Relaxed structures: ScMo2AlIn3

The In and Al atoms of ScMo2AlIn3 were arranged in different patterns on the sites that they share. All patterns used one cell of 14 atoms with 8 of these sites, and the atoms and the lattice relaxed.

ScMo2AlIn3 (Cmmm), Cmmm order with 50% unlike pairs, relaxed in PBEsol:
{"group": "Cmmm", "cell": {"a": 5.502, "b": 9.659, "c": 9.882}, "sites": [["Al", "4l", 0, 0.5, 0.2113], ["In", "4i", 0, 0.315, 0], ["In", "4j", 0, 0.1997, 0.5], ["In", "4k", 0, 0, 0.2906], ["Mo", "8m", 0.25, 0.25, 0.247], ["Sc", "2a", 0, 0, 0], ["Sc", "2c", 0, 0.5, 0.5]]}

ScMo2AlIn3 (Cm), relaxed in PBEsol:
{"group": "Cm", "cell": {"a": 9.785, "b": 5.516, "c": 9.763, "beta": 90.09}, "sites": [["Al", "2a", 0.2962, 0, 0.9997], ["Al", "2a", 0.4902, 0.5, 0.7066], ["In", "2a", 0.1836, 0, 0.504], ["In", "2a", 0.2134, 0.5, 0.0004], ["In", "2a", 0.292, 0.5, 0.504], ["In", "2a", 0.4888, 0.5, 0.2935], ["In", "2a", 0.4979, 0, 0.1937], ["In", "2a", 0.498, 0, 0.801], ["Mo", "4b", 0.2445, 0.2355, 0.2468], ["Mo", "4b", 0.2454, 0.238, 0.7545], ["Sc", "2a", 0.0088, 0, 0.9944], ["Sc", "2a", 0.4875, 0, 0.5]]}

ScMo2AlIn3 (Cmmm), Cmmm order with 25% unlike pairs, relaxed in r2SCAN:
{"group": "Cmmm", "cell": {"a": 5.525, "b": 9.963, "c": 9.724}, "sites": [["Al", "4j", 0, 0.2132, 0.5], ["In", "4i", 0, 0.2934, 0], ["In", "4k", 0, 0, 0.3175], ["In", "4l", 0, 0.5, 0.1995], ["Mo", "8m", 0.25, 0.25, 0.261], ["Sc", "2a", 0, 0, 0], ["Sc", "2c", 0, 0.5, 0.5]]}

ScMo2AlIn3 (Cmmm), Cmmm order with 25% unlike pairs, relaxed in PBEsol:
{"group": "Cmmm", "cell": {"a": 5.497, "b": 9.883, "c": 9.66}, "sites": [["Al", "4j", 0, 0.2138, 0.5], ["In", "4i", 0, 0.2931, 0], ["In", "4k", 0, 0, 0.3162], ["In", "4l", 0, 0.5, 0.2002], ["Mo", "8m", 0.25, 0.25, 0.2606], ["Sc", "2a", 0, 0, 0], ["Sc", "2c", 0, 0.5, 0.5]]}
